Relaxed structures: P4mm BaTiO3(100) on Pm-3m SrTiO3(100)

1 cell of BaTiO3(100) on 1 of SrTiO3(100), with [001] along [010]; the film is strained by −1.9% and −3.4% in the plane and +4.6% along its normal. The learned potential PET-MAD placed the film on the substrate, for up to three pairs of terminations. DFT then relaxed up to 6 Å on each side of the interface, with the rest of the substrate held and the rest of the film rigid, and the same atoms of each slab alone.

The strained slab of P4mm BaTiO3(100) alone (5 Ba, 15 O and 5 Ti atoms), relaxed in r2SCAN+rVV10:
25
Lattice="3.902 0 0 0 3.902 0 0 0 32" pbc="T T F"
O 3.874 1.931 6.735
O 1.927 3.878 6.735
Ti 1.96 1.966 6.899
O 1.942 1.947 8.74
Ba 3.901 0.002 8.802
O 3.888 1.949 10.839
O 1.938 3.9 10.84
Ti 1.966 1.955 10.947
O 1.945 1.959 12.814
Ba 0.008 3.89 12.979
O 1.93 0.038 14.96
O 3.88 2 14.96
Ti 1.98 1.904 15.141
O 1.945 1.959 16.972
Ba 0.008 3.89 17.137
O 1.93 0.038 19.117
O 3.88 2 19.118
Ti 1.98 1.904 19.298
O 1.953 1.949 21.178
Ba 0.008 3.889 21.212
O 0.005 1.945 23.28
Ti 1.95 1.942 23.343
O 1.956 3.897 23.28
O 1.954 1.944 25.23
Ba 0.004 3.895 25.229

The interface (5 Ba, 30 O, 5 Sr and 10 Ti atoms), relaxed in r2SCAN+rVV10:
50
Lattice="3.902 0 0 0 3.902 0 0 0 51.2" pbc="T T F"
O 1.948 1.948 6.582
Sr 0.004 0.002 6.79
O 3.901 1.949 8.528
Ti 1.952 1.952 8.482
O 1.95 3.9 8.527
Sr 0.002 0.001 10.535
O 1.95 1.949 10.493
O 1.951 0 12.428
O 0 1.951 12.428
Ti 1.951 1.951 12.428
Sr 0 0 14.379
O 1.951 1.951 14.379
O 1.951 0 16.33
O 0 1.951 16.33
Ti 1.951 1.951 16.33
Sr 0 0 18.281
O 1.951 1.951 18.281
O 1.95 0.001 20.219
O 3.901 1.952 20.219
Ti 1.952 1.949 20.258
Sr 3.9 0 22.205
O 1.95 1.952 22.162
O 1.949 0 24.08
O 3.9 1.951 24.08
Ti 1.949 1.951 24.181
O 1.948 1.951 26.104
Ba 3.9 0.001 26.188
O 1.947 0 28.187
O 3.897 1.952 28.186
Ti 1.952 1.952 28.292
O 1.947 1.953 30.182
Ba 0.001 3.899 30.26
O 1.932 0.028 32.257
O 3.882 1.99 32.257
Ti 1.983 1.894 32.437
O 1.948 1.949 34.268
Ba 0.01 3.881 34.434
O 1.932 0.028 36.414
O 3.882 1.99 36.415
Ti 1.983 1.894 36.595
O 1.948 1.949 38.426
Ba 0.01 3.881 38.591
O 0.005 1.941 40.545
O 1.957 3.892 40.546
Ti 1.952 1.935 40.616
O 1.949 1.944 42.575
Ba 0.011 3.881 42.646
Ti 2.014 1.872 44.509
O 1.912 0.056 44.625
O 3.844 1.989 44.618

The strained slab of P4mm BaTiO3(100) alone (5 Ba, 15 O and 5 Ti atoms), relaxed in r2SCAN+rVV10:
25
Lattice="3.902 0 0 0 3.902 0 0 0 32" pbc="T T F"
O 1.943 1.951 6.803
Ba 3.894 3.9 6.821
O 1.944 0 8.754
Ti 1.944 1.947 8.784
O 3.894 1.952 8.754
O 1.942 1.952 10.775
Ba 3.897 3.897 10.842
O 1.928 0.026 12.816
O 3.877 1.987 12.817
Ti 1.978 1.891 12.997
O 1.943 1.946 14.828
Ba 0.006 3.878 14.993
O 1.928 0.026 16.974
O 3.877 1.987 16.974
Ti 1.978 1.891 17.154
O 1.943 1.946 18.985
Ba 0.006 3.878 19.151
O 0 1.938 21.105
O 1.953 3.889 21.105
Ti 1.947 1.933 21.176
O 1.945 1.942 23.135
Ba 0.006 3.878 23.205
Ti 2.009 1.87 25.069
O 1.907 0.054 25.185
O 3.839 1.986 25.177

The interface (5 Ba, 30 O, 5 Sr and 10 Ti atoms), relaxed in r2SCAN+rVV10:
50
Lattice="3.902 0 0 0 3.902 0 0 0 51.2" pbc="T T F"
O 1.948 1.948 6.54
Sr 0.004 0.002 6.749
Ti 1.952 1.952 8.441
O 3.901 1.949 8.486
O 1.95 3.9 8.485
Sr 0.002 0.001 10.494
O 1.95 1.949 10.452
O 1.951 0 12.387
O 0 1.951 12.387
Ti 1.951 1.951 12.387
Sr 0 0 14.338
O 1.951 1.951 14.338
O 1.951 0 16.289
O 0 1.951 16.289
Ti 1.951 1.951 16.289
Sr 0 0 18.24
O 1.951 1.951 18.24
O 0 1.944 20.194
Ti 1.951 1.989 20.194
O 1.951 3.893 20.168
O 1.952 1.924 22.127
Sr 0.001 0.064 22.163
O 1.953 3.861 23.87
Ti 1.951 2.096 24.074
O 0.002 1.89 24.224
O 1.953 1.833 26.048
Ti 0.002 1.625 26.298
O 0.003 3.762 26.357
O 0.003 1.765 28.218
Ba 1.955 3.673 28.284
O 1.952 1.748 30.278
O 0.002 3.703 30.304
Ti 0.01 1.723 30.365
O 0 1.748 32.255
Ba 1.965 3.68 32.42
O 1.935 1.789 34.401
O 3.887 3.729 34.401
Ti 0.036 1.693 34.582
O 0 1.748 36.413
Ba 1.965 3.68 36.578
O 1.935 1.789 38.559
O 3.887 3.729 38.559
Ti 0.036 1.693 38.739
O 0.008 1.738 40.62
Ba 1.966 3.678 40.654
O 1.963 1.735 42.721
O 0.011 3.686 42.721
Ti 0.005 1.732 42.784
O 0.009 1.734 44.671
Ba 1.961 3.684 44.67
